Relaxed surfaces of PdGa2Ir3O12 (Cmmm)

Miller indices refer to the conventional cell with roughly a = 6.4 Å, b = 6.3 Å, c = 9.3 Å. A slab's termination, or an adsorbate's site, needn't be the most stable one. Unless it was free, the lattice is the bulk crystal's, which may come from another functional.

A (100) slab with O added as an adsorbate (6 Ga, 9 Ir, 37 O and 3 Pd atoms, net moment 1.1 μB), relaxed in RPBE with the first 33 atoms held:
55
Lattice="6.4439 0 0 0 9.4066 0 0 0 23.4117" pbc="T T F"
O 0 0 5.828
O 0 3.166 5.831
O 0 6.241 5.831
Pd 3.222 0 6.913
O 1.97 1.629 6.933
O 4.474 1.629 6.933
O 1.97 7.778 6.933
O 4.474 7.778 6.933
Ir 0 1.573 7.02
Ir 0 4.703 7.022
O 2.002 4.703 7
O 4.442 4.703 7
Ir 0 7.833 7.02
Ga 3.222 3.176 7.276
Ga 3.222 6.231 7.276
O 0 0 8.231
O 0 3.145 8.295
O 0 6.262 8.295
O 3.222 3.134 9.213
O 3.222 6.272 9.213
O 3.222 0 9.27
Pd 0 0 10.456
Ir 3.222 1.537 10.456
O 1.272 1.619 10.456
O 5.172 1.619 10.456
Ga 0 3.177 10.456
O 1.256 4.703 10.456
Ir 3.222 4.703 10.456
O 5.188 4.703 10.456
Ga 0 6.229 10.456
O 1.272 7.788 10.456
O 5.172 7.788 10.456
Ir 3.222 7.87 10.456
O 3.222 0 11.703
O 3.222 3.146 11.678
O 3.222 6.26 11.678
O 0.003 0 12.622
O 0.001 3.16 12.582
O 0.001 6.246 12.582
Ga 3.221 3.188 13.608
Ga 3.221 6.218 13.608
Ir 0.001 1.577 13.842
O 1.973 1.645 13.835
O 4.474 1.645 13.832
Ir 0.001 7.83 13.842
O 1.973 7.762 13.835
O 4.474 7.762 13.832
Pd 3.224 0 13.877
O 2.001 4.703 13.903
O 4.442 4.703 13.903
Ir 6.443 4.703 13.861
O 0.001 0 15.024
O 0.001 3.143 15.038
O 0.001 6.263 15.038
O 3.227 0 15.745

A (100) slab with O added as an adsorbate (6 Ga, 9 Ir, 37 O and 3 Pd atoms, net moment 1.4 μB), relaxed in RPBE with the first 33 atoms held:
55
Lattice="6.4439 0 0 0 9.4066 0 0 0 23.4117" pbc="T T F"
O 0 0 5.828
O 0 3.166 5.831
O 0 6.241 5.831
Pd 3.222 0 6.913
O 1.97 1.629 6.933
O 4.474 1.629 6.933
O 1.97 7.778 6.933
O 4.474 7.778 6.933
Ir 0 1.573 7.02
Ir 0 4.703 7.022
O 2.002 4.703 7
O 4.442 4.703 7
Ir 0 7.833 7.02
Ga 3.222 3.176 7.276
Ga 3.222 6.231 7.276
O 0 0 8.231
O 0 3.145 8.295
O 0 6.262 8.295
O 3.222 3.134 9.213
O 3.222 6.272 9.213
O 3.222 0 9.27
Pd 0 0 10.456
Ir 3.222 1.537 10.456
O 1.272 1.619 10.456
O 5.172 1.619 10.456
Ga 0 3.177 10.456
O 1.256 4.703 10.456
Ir 3.222 4.703 10.456
O 5.188 4.703 10.456
Ga 0 6.229 10.456
O 1.272 7.788 10.456
O 5.172 7.788 10.456
Ir 3.222 7.87 10.456
O 3.221 0 11.648
O 3.222 3.132 11.691
O 3.222 6.274 11.691
O 6.443 3.106 12.568
O 0.003 6.299 12.567
O 0 -0.001 12.923
Ga 3.225 3.169 13.624
Ga 3.221 6.235 13.623
Ir 0.001 4.703 13.82
O 1.995 4.701 13.853
O 4.45 4.703 13.855
Ir 0.003 1.662 14.006
O 1.982 1.666 14.017
O 4.466 1.664 14.02
Ir 0.001 7.743 14.005
O 1.982 7.739 14.019
O 4.465 7.74 14.019
Pd 3.222 9.405 13.979
O 0 3.275 15.089
O 0.002 6.131 15.089
O 0.003 0.685 15.664
O 0.002 8.72 15.664

A (100) slab (6 Ga, 9 Ir, 36 O and 3 Pd atoms, net moment 0.8 μB), relaxed in RPBE with the first 33 atoms held:
54
Lattice="6.4439 0 0 0 9.4066 0 0 0 23.4117" pbc="T T F"
O 0 0 5.828
O 0 3.166 5.831
O 0 6.241 5.831
Pd 3.222 0 6.913
O 1.97 1.629 6.933
O 4.474 1.629 6.933
O 1.97 7.778 6.933
O 4.474 7.778 6.933
Ir 0 1.573 7.02
Ir 0 4.703 7.022
O 2.002 4.703 7
O 4.442 4.703 7
Ir 0 7.833 7.02
Ga 3.222 3.176 7.276
Ga 3.222 6.231 7.276
O 0 0 8.231
O 0 3.145 8.295
O 0 6.262 8.295
O 3.222 3.134 9.213
O 3.222 6.272 9.213
O 3.222 0 9.27
Pd 0 0 10.456
Ir 3.222 1.537 10.456
O 1.272 1.619 10.456
O 5.172 1.619 10.456
Ga 0 3.177 10.456
O 1.256 4.703 10.456
Ir 3.222 4.703 10.456
O 5.188 4.703 10.456
Ga 0 6.229 10.456
O 1.272 7.788 10.456
O 5.172 7.788 10.456
Ir 3.222 7.87 10.456
O 3.223 0 11.641
O 3.224 3.134 11.698
O 3.224 6.272 11.699
O 0.009 3.142 12.615
O 0.009 6.261 12.616
O 0.009 9.404 12.679
Ga 3.231 3.174 13.634
Ga 3.231 6.229 13.634
Ir 0.01 1.572 13.891
Ir 0.01 4.702 13.886
O 2.011 4.701 13.913
O 4.452 4.701 13.908
Ir 0.01 7.83 13.892
O 1.98 1.626 13.977
O 4.482 1.626 13.973
O 1.98 7.775 13.981
O 4.483 7.776 13.977
Pd 3.231 9.404 13.996
O 0.008 3.162 15.079
O 0.008 6.24 15.08
O 0.009 9.405 15.081

A (100) slab with Cl added as an adsorbate (1 Cl, 6 Ga, 9 Ir, 36 O and 3 Pd atoms, net moment 0.2 μB), relaxed in RPBE with the first 33 atoms held:
55
Lattice="6.4439 0 0 0 9.4066 0 0 0 23.4117" pbc="T T F"
O 0 0 5.828
O 0 3.166 5.831
O 0 6.241 5.831
Pd 3.222 0 6.913
O 1.97 1.629 6.933
O 4.474 1.629 6.933
O 1.97 7.778 6.933
O 4.474 7.778 6.933
Ir 0 1.573 7.02
Ir 0 4.703 7.022
O 2.002 4.703 7
O 4.442 4.703 7
Ir 0 7.833 7.02
Ga 3.222 3.176 7.276
Ga 3.222 6.231 7.276
O 0 0 8.231
O 0 3.145 8.295
O 0 6.262 8.295
O 3.222 3.134 9.213
O 3.222 6.272 9.213
O 3.222 0 9.27
Pd 0 0 10.456
Ir 3.222 1.537 10.456
O 1.272 1.619 10.456
O 5.172 1.619 10.456
Ga 0 3.177 10.456
O 1.256 4.703 10.456
Ir 3.222 4.703 10.456
O 5.188 4.703 10.456
Ga 0 6.229 10.456
O 1.272 7.788 10.456
O 5.172 7.788 10.456
Ir 3.222 7.87 10.456
O 3.221 0 11.695
O 3.221 3.147 11.678
O 3.221 6.26 11.678
O 0.006 0 12.621
O 0.005 3.161 12.581
O 0.005 6.246 12.581
Ga 3.223 3.187 13.607
Ga 3.223 6.219 13.607
Ir 0.001 1.575 13.842
O 1.973 1.644 13.839
O 4.474 1.643 13.825
Ir 0.001 7.832 13.842
O 1.973 7.762 13.839
O 4.474 7.764 13.825
Pd 3.224 0 13.86
Ir 0.001 4.703 13.86
O 2.002 4.703 13.908
O 4.443 4.703 13.896
O 6.442 0 15.019
O 6.441 3.142 15.037
O 6.441 6.265 15.037
Cl 3.229 0 16.157
